Relaxed structures: Pna21 ZnCl2(100) on P-3m1 MgCl2(0001)

1 cell of ZnCl2(100) on 4 of MgCl2(0001), with [001] along [1-100]; the film is strained by +3.4% and −4.0% in the plane and +1.1% along its normal. The learned potential PET-MAD placed the film on the substrate, for up to three pairs of terminations. DFT then relaxed up to 6 Å on each side of the interface, with the rest of the substrate held and the rest of the film rigid, and the same atoms of each slab alone.

The interface (56 Cl, 16 Mg and 12 Zn atoms), relaxed in r2SCAN+rVV10:
84
Lattice="0 6.261 0 -7.2295 0 0 0 0 53.76" pbc="T T F"
Cl -5.426 1.04 6.802
Cl -1.811 1.04 6.802
Cl -3.618 4.17 6.802
Cl -0.004 4.17 6.802
Mg -5.429 3.126 8.181
Mg -1.814 3.126 8.181
Mg -3.621 6.256 8.181
Mg -0.006 6.256 8.181
Cl -3.62 2.082 9.545
Cl -0.005 2.082 9.545
Cl -5.427 5.213 9.545
Cl -1.812 5.213 9.545
Cl -5.422 1.044 12.639
Cl -1.807 1.044 12.639
Cl -3.615 4.174 12.639
Cl 0 4.174 12.639
Mg -3.615 0 14.005
Mg 0 0 14.005
Mg -5.422 3.13 14.005
Mg -1.807 3.13 14.005
Cl -3.615 2.087 15.371
Cl 0 2.087 15.371
Cl -5.422 5.218 15.371
Cl -1.807 5.218 15.371
Cl -5.422 1.044 18.483
Cl -1.807 1.044 18.483
Cl -3.615 4.174 18.483
Cl 0 4.174 18.483
Mg -3.615 0 19.849
Mg 0 0 19.849
Mg -5.422 3.13 19.849
Mg -1.807 3.13 19.849
Cl -3.615 2.087 21.215
Cl 0 2.087 21.215
Cl -5.422 5.218 21.215
Cl -1.807 5.218 21.215
Cl -5.424 1.013 24.295
Cl -1.803 1.062 24.27
Cl -7.211 4.206 24.292
Cl -3.629 4.206 24.284
Mg -5.418 3.117 25.637
Mg -1.809 3.152 25.65
Mg -3.589 0.025 25.671
Mg -0.022 0.021 25.679
Cl -7.226 2.115 26.993
Cl -3.618 2.118 26.988
Cl -1.811 5.221 27.02
Cl -5.413 5.209 27.092
Cl -1.923 1.112 29.808
Cl -5.374 1.261 29.847
Zn -5.511 5.333 30.019
Cl -0.19 4.279 30.233
Zn -0.175 1.986 30.703
Cl -3.677 4.353 30.762
Cl -7.067 1.49 32.903
Zn -3.483 5.321 32.858
Cl -3.572 1.319 32.965
Cl -1.641 4.467 33.825
Zn -1.718 2.181 33.949
Cl -5.335 4.551 33.95
Cl -5.32 1.369 36.129
Cl -1.737 1.429 36.078
Zn -5.357 5.352 36.08
Cl -7.185 4.507 37.127
Zn -7.143 2.228 37.177
Cl -3.53 4.55 37.177
Cl -7.146 1.424 39.297
Cl -3.571 1.375 39.344
Zn -3.527 5.356 39.295
Cl -1.704 4.499 40.345
Zn -1.745 2.221 40.393
Cl -5.351 4.559 40.396
Cl -1.746 1.409 42.506
Zn -5.304 5.273 42.548
Cl -5.265 1.309 42.586
Zn -7.093 2.179 43.549
Cl -7.195 4.442 43.509
Cl -3.54 4.608 43.796
Cl -0.149 1.335 45.658
Zn -3.988 5.2 46.006
Cl -3.921 1.277 46.184
Zn -2.012 2.355 46.228
Cl -5.762 4.474 46.946
Cl -1.998 4.43 46.951

The strained slab of Pna21 ZnCl2(100) alone (24 Cl and 12 Zn atoms), relaxed in r2SCAN+rVV10:
36
Lattice="0 6.261 0 -7.2295 0 0 0 0 30.72" pbc="T T F"
Cl -5.601 1.294 6.653
Cl -2.137 1.326 6.657
Cl -0.299 4.4 7.401
Zn -5.623 5.478 7.366
Zn -0.362 2.063 7.591
Cl -3.755 4.461 7.931
Cl -7.146 1.476 9.804
Zn -3.471 5.315 10.036
Cl -3.578 1.317 10.078
Zn -1.687 2.149 11.036
Cl -1.645 4.446 11.001
Cl -5.354 4.549 11.088
Cl -5.316 1.38 13.245
Cl -1.734 1.44 13.194
Zn -5.353 5.364 13.196
Cl -7.181 4.518 14.243
Zn -7.14 2.239 14.292
Cl -3.526 4.561 14.293
Cl -7.142 1.436 16.412
Zn -3.523 5.367 16.41
Cl -3.568 1.386 16.46
Zn -1.742 2.233 17.509
Cl -1.7 4.511 17.461
Cl -5.347 4.57 17.512
Cl -1.743 1.421 19.622
Cl -5.262 1.321 19.702
Zn -5.301 5.285 19.664
Cl -7.191 4.454 20.625
Zn -7.09 2.191 20.665
Cl -3.537 4.62 20.912
Cl -0.146 1.347 22.774
Zn -3.984 5.212 23.122
Cl -3.918 1.288 23.3
Zn -2.009 2.367 23.343
Cl -1.995 4.442 24.067
Cl -5.758 4.486 24.062
